Relaxed surfaces of TiCdPt2 (Pmmn)

Miller indices refer to the conventional cell with roughly a = 5.7 Å, b = 4.7 Å, c = 4.8 Å. A slab's termination, or an adsorbate's site, needn't be the most stable one. Unless it was free, the lattice is the bulk crystal's, which may come from another functional.

A (001) slab (6 Cd, 12 Pt and 6 Ti atoms), relaxed in r2SCAN:
24
Lattice="4.6893 0 0 0 5.7127 0 0 0 27.2813" pbc="T T F"
Cd 2.345 0 7.257
Pt 0 1.433 7.505
Pt 0 4.28 7.505
Ti 2.345 2.856 8.126
Ti 0 0 9.609
Cd 0 2.856 9.882
Pt 2.345 1.378 10.276
Pt 2.345 4.335 10.276
Pt 0 1.396 12.179
Pt 0 4.317 12.179
Ti 2.345 2.856 12.664
Cd 2.345 0 12.756
Cd 0 2.856 14.525
Ti 0 0 14.617
Pt 2.345 1.46 15.103
Pt 2.345 4.253 15.103
Pt 0 1.479 17.006
Pt 0 4.234 17.006
Cd 2.345 0 17.4
Ti 2.345 2.856 17.672
Ti 0 0 19.155
Pt 2.345 1.424 19.776
Pt 2.345 4.289 19.776
Cd 0 2.856 20.024

A (001) slab (6 Cd, 12 Pt and 6 Ti atoms), relaxed in r2SCAN:
24
Lattice="4.6893 0 0 0 5.7127 0 0 0 27.2964" pbc="T T F"
Cd 0 2.856 7.083
Ti 0 0 7.728
Pt 2.345 1.455 7.905
Pt 2.345 4.258 7.905
Pt 0 1.476 9.802
Pt 0 4.237 9.802
Ti 2.345 2.856 10.222
Cd 2.345 0 10.288
Ti 0 0 12.204
Cd 0 2.856 12.202
Pt 2.345 1.426 12.708
Pt 2.345 4.287 12.708
Pt 0 1.431 14.588
Pt 0 4.282 14.588
Cd 2.345 0 15.094
Ti 2.345 2.856 15.093
Cd 0 2.856 17.009
Ti 0 0 17.074
Pt 2.345 1.381 17.494
Pt 2.345 4.332 17.494
Pt 0 1.402 19.391
Pt 0 4.311 19.391
Ti 2.345 2.856 19.569
Cd 2.345 0 20.214

A (010) slab (6 Cd, 12 Pt and 6 Ti atoms), relaxed in r2SCAN:
24
Lattice="4.7956 0 0 0 5.7127 0 0 0 26.4232" pbc="T T F"
Cd 1.072 0 6.942
Pt 3.465 1.41 7.374
Pt 3.465 4.303 7.374
Ti 1.074 2.856 7.635
Ti 3.139 0 9.528
Pt 0.809 1.38 9.711
Cd 3.203 2.856 9.72
Pt 0.809 4.333 9.711
Pt 3.86 1.411 12.005
Pt 3.86 4.302 12.005
Cd 1.484 0 12.099
Ti 1.389 2.856 12.065
Cd 3.312 2.856 14.324
Ti 3.407 0 14.359
Pt 0.935 1.446 14.418
Pt 0.935 4.267 14.418
Cd 1.593 0 16.703
Pt 3.986 1.477 16.712
Pt 3.986 4.236 16.712
Ti 1.656 2.856 16.895
Ti 3.721 0 18.788
Pt 1.331 1.446 19.049
Pt 1.331 4.266 19.049
Cd 3.723 2.856 19.481

A (211) slab (10 Cd, 20 Pt and 10 Ti atoms), relaxed in r2SCAN:
40
Lattice="6.7072 0 0 -0.1503 8.8091 0 0 0 23.6726" pbc="T T F"
Cd 2.331 8.759 7.02
Cd 2.561 3.987 7.104
Pt 0.583 2.021 7.486
Pt 3.927 6.395 7.475
Ti 5.659 4.243 7.557
Pt 4.421 1.898 7.72
Pt 0.972 6.306 7.676
Ti 5.952 8.468 7.734
Ti 2.392 1.92 9.43
Pt 0.723 4.11 9.511
Pt 3.912 8.508 9.495
Cd 5.673 6.303 9.57
Ti 2.68 5.97 9.666
Pt 0.995 8.297 9.719
Pt 4.367 3.848 9.796
Cd 6.099 1.629 9.888
Pt 4.043 1.587 11.706
Cd 2.357 3.816 11.748
Pt 0.664 6.008 11.695
Ti 5.662 8.164 11.703
Cd 2.711 7.874 11.924
Pt 1.175 1.294 11.966
Ti 6.113 3.526 11.969
Pt 4.404 5.683 11.977
Cd 5.826 1.252 13.784
Pt 0.701 7.842 13.877
Pt 4.073 3.393 13.954
Ti 2.388 5.721 14.007
Cd 6.103 5.388 14.102
Ti 2.826 0.962 14.242
Pt 1.156 3.182 14.177
Pt 4.345 7.581 14.162
Ti 5.823 3.223 15.938
Pt 0.797 0.983 15.953
Pt 4.096 5.384 15.997
Ti 6.116 7.448 16.115
Pt 4.636 0.86 16.187
Pt 1.141 5.295 16.198
Cd 2.507 7.704 16.569
Cd 2.737 2.932 16.653

A (101) slab (6 Cd, 12 Pt and 6 Ti atoms), relaxed in r2SCAN with the first 10 atoms held:
24
Lattice="4.6893 0 0 0 7.4588 0 0 0 25.2652" pbc="T T F"
Pt 0 5.654 10.569
Pt 2.345 2.305 11.023
Ti 0 0.832 11.49
Ti 2.345 4.938 11.939
Pt 0 3.465 12.406
Pt 2.345 0.116 12.86
Cd 0 6.096 13.319
Cd 2.345 2.757 13.784
Pt 0 1.278 14.242
Pt 2.345 5.388 14.696
Pt 2.345 6.804 7.496
Ti 0 5.578 7.994
Ti 2.345 1.848 8.434
Pt 0 0.563 8.677
Pt 2.345 4.426 8.965
Cd 0 3.108 9.562
Cd 2.345 7.074 10.149
Ti 0 3.852 15.239
Ti 2.345 0.519 15.575
Pt 0 6.616 16.097
Pt 2.345 2.926 16.496
Cd 0 1.531 17.395
Cd 2.345 5.677 17.534
Pt 0 4.237 17.579

A (001) slab (4 Cd, 8 Pt and 4 Ti atoms), relaxed in RPBE:
16
Lattice="4.7586 0 0 0 5.7956 0 0 0 22.6223" pbc="T T F"
Cd 2.379 0 7.167
Pt 0 1.451 7.518
Pt 0 4.345 7.518
Ti 2.379 2.898 8.128
Ti 0 0 9.656
Cd 0 2.898 9.941
Pt 2.379 1.415 10.276
Pt 2.379 4.38 10.276
Pt 0 1.483 12.347
Pt 0 4.313 12.347
Cd 2.379 0 12.681
Ti 2.379 2.898 12.966
Ti 0 0 14.494
Pt 2.379 1.447 15.105
Pt 2.379 4.348 15.105
Cd 0 2.898 15.456

A (001) slab with H added as an adsorbate (8 Cd, 1 H, 16 Pt and 8 Ti atoms), relaxed in RPBE with the first 16 atoms held:
33
Lattice="4.7586 5.7956 0 -4.7586 5.7956 0 0 0 22.6223" pbc="T T F"
Cd -2.379 5.796 5.917
Cd 2.379 5.796 5.917
Pt 0 1.451 6.268
Pt 0 4.345 6.268
Pt 0 7.246 6.268
Pt 0 10.141 6.268
Ti -2.379 2.898 6.878
Ti 2.379 2.898 6.878
Ti 0 0 8.406
Ti 0 5.796 8.406
Cd 0 2.898 8.691
Cd 0 8.693 8.691
Pt -2.379 4.38 9.026
Pt 2.379 4.38 9.026
Pt -2.379 7.211 9.026
Pt 2.379 7.211 9.026
Pt 0.206 1.487 11.106
Pt 0.218 4.316 11.099
Pt 0.218 7.275 11.099
Pt 0.206 10.105 11.105
Cd -2.147 5.795 11.412
Cd 2.615 5.795 11.46
Ti -2.179 2.909 11.669
Ti -2.173 8.681 11.672
Ti 0.225 5.795 13.249
Ti -4.49 5.795 13.27
Pt -2.121 4.345 13.827
Pt -2.121 7.244 13.828
Pt 2.653 4.308 13.908
Pt 2.652 7.284 13.903
Cd 0.267 2.913 14.24
Cd 0.267 8.676 14.246
H 3.435 5.792 14.66

A (001) slab with H added as an adsorbate (8 Cd, 1 H, 16 Pt and 8 Ti atoms), relaxed in RPBE with the first 16 atoms held:
33
Lattice="4.7586 5.7956 0 -4.7586 5.7956 0 0 0 22.6223" pbc="T T F"
Cd -2.379 5.796 5.917
Cd 2.379 5.796 5.917
Pt 0 1.451 6.268
Pt 0 4.345 6.268
Pt 0 7.246 6.268
Pt 0 10.141 6.268
Ti -2.379 2.898 6.878
Ti 2.379 2.898 6.878
Ti 0 0 8.406
Ti 0 5.796 8.406
Cd 0 2.898 8.691
Cd 0 8.693 8.691
Pt -2.379 4.38 9.026
Pt 2.379 4.38 9.026
Pt -2.379 7.211 9.026
Pt 2.379 7.211 9.026
Pt 0.186 1.49 11.118
Pt 0.187 4.31 11.097
Pt 0.189 7.263 11.074
Pt 0.195 10.1 11.1
Cd -2.173 5.798 11.419
Cd 2.6 5.801 11.443
Ti -2.214 2.907 11.727
Ti -2.208 8.695 11.694
Ti 0.235 5.784 13.242
Ti -4.516 5.804 13.288
Pt 2.61 4.296 13.843
Pt -2.137 4.374 13.844
Pt -2.144 7.247 13.834
Pt 2.627 7.172 13.928
Cd 0.266 8.672 14.094
Cd 0.228 2.928 14.297
H 3.95 6.563 14.865

A (001) slab with H added as an adsorbate (8 Cd, 1 H, 16 Pt and 8 Ti atoms), relaxed in RPBE with the first 16 atoms held:
33
Lattice="4.7586 5.7956 0 -4.7586 5.7956 0 0 0 22.6223" pbc="T T F"
Cd -2.379 5.796 5.917
Cd 2.379 5.796 5.917
Pt 0 1.451 6.268
Pt 0 4.345 6.268
Pt 0 7.246 6.268
Pt 0 10.141 6.268
Ti -2.379 2.898 6.878
Ti 2.379 2.898 6.878
Ti 0 0 8.406
Ti 0 5.796 8.406
Cd 0 2.898 8.691
Cd 0 8.693 8.691
Pt -2.379 4.38 9.026
Pt 2.379 4.38 9.026
Pt -2.379 7.211 9.026
Pt 2.379 7.211 9.026
Pt -0.013 1.481 11.107
Pt -0.007 4.315 11.083
Pt 0.013 7.277 11.107
Pt 0.007 10.11 11.083
Cd -2.379 5.816 11.445
Cd 2.379 5.789 11.434
Ti -2.379 2.905 11.698
Ti 2.379 2.924 11.703
Ti -0.034 5.717 13.253
Ti 0.034 11.512 13.253
Pt 2.379 4.295 13.843
Pt 2.379 7.192 13.826
Pt -2.379 4.231 13.872
Pt -2.379 7.037 13.957
Cd 0.03 2.81 14.241
Cd -0.03 8.606 14.241
H -2.379 6.765 15.551

A (001) slab (8 Cd, 16 Pt and 8 Ti atoms), relaxed in RPBE with the first 16 atoms held:
32
Lattice="4.7586 5.7956 0 -4.7586 5.7956 0 0 0 22.6223" pbc="T T F"
Cd -2.379 5.796 5.917
Cd 2.379 5.796 5.917
Pt 0 1.451 6.268
Pt 0 4.345 6.268
Pt 0 7.246 6.268
Pt 0 10.141 6.268
Ti -2.379 2.898 6.878
Ti 2.379 2.898 6.878
Ti 0 0 8.406
Ti 0 5.796 8.406
Cd 0 2.898 8.691
Cd 0 8.693 8.691
Pt -2.379 4.38 9.026
Pt 2.379 4.38 9.026
Pt -2.379 7.211 9.026
Pt 2.379 7.211 9.026
Pt 0.209 1.486 11.106
Pt 0.209 4.311 11.106
Pt 0.21 7.279 11.104
Pt 0.209 10.106 11.105
Cd -2.153 5.796 11.427
Cd 2.607 5.795 11.426
Ti -2.158 2.897 11.726
Ti -2.157 8.694 11.725
Ti -4.544 5.796 13.249
Ti 0.216 5.796 13.25
Pt -2.159 4.35 13.858
Pt 2.599 4.35 13.858
Pt -2.161 7.241 13.857
Pt 2.601 7.241 13.858
Cd 0.221 2.898 14.221
Cd 0.22 8.693 14.212
